Relaxed surfaces of CoNaNi2O4 (Cmmm)

Miller indices refer to the conventional cell with roughly a = 8.4 Å, b = 6.1 Å, c = 2.9 Å. A slab's termination, or an adsorbate's site, needn't be the most stable one. Unless it was free, the lattice is the bulk crystal's, which may come from another functional.

A (021) slab with H added as an adsorbate (4 Co, 1 H, 4 Na, 8 Ni and 16 O atoms, net moment 1.2 μB), relaxed in RPBE with the first 16 atoms held:
33
Lattice="6.0329 0 0 0.0071 6.0328 0 0 0 21.5756" pbc="T T F"
Na 3.038 3.036 5.915
O 1.333 1.34 6.151
Co 0.011 0.017 6.434
Ni 2.997 0.041 6.413
O 4.674 1.387 6.409
Ni 0.047 2.999 6.415
O 1.396 4.677 6.415
O 4.671 4.661 6.49
O 5.957 5.945 8.343
Na 1.594 1.591 8.442
Ni 4.572 1.586 8.453
O 5.961 3.217 8.488
Ni 1.592 4.569 8.456
Co 4.59 4.583 8.476
O 3.229 5.96 8.488
O 3.224 3.22 8.629
O 4.513 4.505 10.466
Ni 3.118 0.117 10.636
O 4.495 1.741 10.588
Ni 0.126 3.12 10.633
Co 3.131 3.124 10.58
O 1.758 4.503 10.581
Na 0.115 0.112 10.654
O 1.757 1.764 10.656
O 3.049 3.039 12.549
O 3.009 0.279 12.741
Ni 4.639 1.738 12.698
O 0.29 3.008 12.724
Ni 1.761 4.623 12.701
Co 1.696 1.68 12.766
Na 4.656 4.639 12.983
O 0.266 0.279 13.208
H 0.302 0.314 14.18

A (021) slab with H added as an adsorbate (4 Co, 1 H, 4 Na, 8 Ni and 16 O atoms, net moment 1 μB), relaxed in RPBE with the first 16 atoms held:
33
Lattice="6.0329 0 0 0.0071 6.0328 0 0 0 21.5756" pbc="T T F"
Na 3.038 3.036 5.915
O 1.333 1.34 6.151
Co 0.011 0.017 6.434
Ni 2.997 0.041 6.413
O 4.674 1.387 6.409
Ni 0.047 2.999 6.415
O 1.396 4.677 6.415
O 4.671 4.661 6.49
O 5.957 5.945 8.343
Na 1.594 1.591 8.442
Ni 4.572 1.586 8.453
O 5.961 3.217 8.488
Ni 1.592 4.569 8.456
Co 4.59 4.583 8.476
O 3.229 5.96 8.488
O 3.224 3.22 8.629
O 4.513 4.508 10.451
Na 0.108 0.108 10.621
Ni 3.132 0.125 10.627
O 4.508 1.766 10.584
Ni 0.126 3.137 10.624
Co 3.145 3.136 10.595
O 1.774 4.502 10.588
O 1.779 1.769 10.701
O 3.057 3.031 12.566
O 3.045 0.276 12.674
Ni 4.72 1.662 12.656
O 0.296 3.07 12.664
Ni 1.671 4.712 12.652
Co 1.672 1.678 12.783
O 0.354 0.398 12.908
Na 4.687 4.684 13.208
H 1.81 1.812 14.247

A (021) slab with H added as an adsorbate (4 Co, 1 H, 4 Na, 8 Ni and 16 O atoms, net moment 1 μB), relaxed in RPBE with the first 16 atoms held:
33
Lattice="6.0329 0 0 0.0071 6.0328 0 0 0 21.5756" pbc="T T F"
Na 3.038 3.036 5.915
O 1.333 1.34 6.151
Co 0.011 0.017 6.434
Ni 2.997 0.041 6.413
O 4.674 1.387 6.409
Ni 0.047 2.999 6.415
O 1.396 4.677 6.415
O 4.671 4.661 6.49
O 5.957 5.945 8.343
Na 1.594 1.591 8.442
Ni 4.572 1.586 8.453
O 5.961 3.217 8.488
Ni 1.592 4.569 8.456
Co 4.59 4.583 8.476
O 3.229 5.96 8.488
O 3.224 3.22 8.629
O 4.509 4.501 10.471
Na 0.12 0.093 10.631
O 4.492 1.75 10.595
Co 3.129 3.109 10.6
Ni 0.102 3.152 10.639
Ni 3.132 0.096 10.654
O 1.78 1.779 10.737
O 1.791 4.48 10.724
Ni 4.734 1.553 12.616
O 3.089 0.404 12.717
Co 1.672 1.728 12.734
O 0.188 3.001 12.665
Ni 1.51 4.767 12.8
O 0.354 0.339 12.975
Na 4.592 4.652 13.164
O 2.715 3.275 13.656
H 2.443 3.2 14.587

A (021) slab (4 Co, 4 Na, 8 Ni and 16 O atoms), relaxed in RPBE with the first 16 atoms held:
32
Lattice="6.0329 0 0 0.0071 6.0328 0 0 0 21.5756" pbc="T T F"
Na 3.038 3.036 5.915
O 1.333 1.34 6.151
Co 0.011 0.017 6.434
Ni 2.997 0.041 6.413
O 4.674 1.387 6.409
Ni 0.047 2.999 6.415
O 1.396 4.677 6.415
O 4.671 4.661 6.49
O 5.957 5.945 8.343
Na 1.594 1.591 8.442
Ni 4.572 1.586 8.453
O 5.961 3.217 8.488
Ni 1.592 4.569 8.456
Co 4.59 4.583 8.476
O 3.229 5.96 8.488
O 3.224 3.22 8.629
O 4.508 4.502 10.447
Na 0.099 0.098 10.632
Ni 3.154 0.104 10.622
O 4.504 1.762 10.588
Co 3.143 3.139 10.599
Ni 0.108 3.152 10.62
O 1.772 4.505 10.586
O 1.777 1.777 10.732
Co 1.683 1.672 12.641
O 3.062 3.06 12.585
O 3.053 0.302 12.667
Ni 4.73 1.647 12.663
O 0.305 3.044 12.66
Ni 1.654 4.723 12.66
O 0.361 0.348 12.924
Na 4.695 4.685 13.16
